Relaxed structures from a DFT study of gaseous SnH2(NMe2); name: (dimethylamido)dihydridotin

They can include metastable forms and fragments. An ion may have rearranged or come apart. Learned potentials proposed many of the starting structures.

The neutral form of SnH2(NMe2) (2 C, 8 H, 1 N and 1 Sn atoms, doublet), relaxed in ωB97X-D3(BJ):
12
pbc="F F F"
Sn 0.886 0.771 -1.675
H 2.56 0.397 -1.491
H 0.224 -0.148 -2.978
C 0.611 0.152 1.274
N 0.053 -0.089 -0.04
C -1.369 -0.361 -0.005
H 0.137 1.002 1.787
H 0.476 -0.733 1.909
H 1.684 0.35 1.202
H -1.748 -0.541 -1.014
H -1.948 0.462 0.44
H -1.565 -1.262 0.592

The cation of SnH2(NMe2) (2 C, 8 H, 1 N and 1 Sn atoms, charge +1, singlet), relaxed in ωB97X-D3(BJ):
12
pbc="F F F"
Sn 0.592 -0.321 -1.835
H 2.217 -0.055 -2.128
H -0.595 -0.819 -2.902
C 0.917 0.433 1.031
N 0.011 -0.005 -0.034
C -1.378 -0.184 0.398
H 0.58 1.392 1.433
H 0.923 -0.304 1.838
H 1.935 0.549 0.655
H -2.006 -0.513 -0.43
H -1.77 0.761 0.783
H -1.425 -0.934 1.193

The anion of SnH2(NMe2) (2 C, 8 H, 1 N and 1 Sn atoms, charge -1, singlet), relaxed in ωB97X-D3(BJ):
12
pbc="F F F"
Sn 1.868 0.93 0.504
H 2.374 -0.219 -0.807
H 1.644 2.269 -0.667
C -0.468 -0.85 1.151
N -0.19 0.36 0.422
C -0.769 0.286 -0.894
H -1.556 -1.005 1.279
H -0.019 -0.806 2.149
H -0.08 -1.766 0.654
H -1.867 0.148 -0.844
H -0.569 1.207 -1.447
H -0.367 -0.554 -1.5
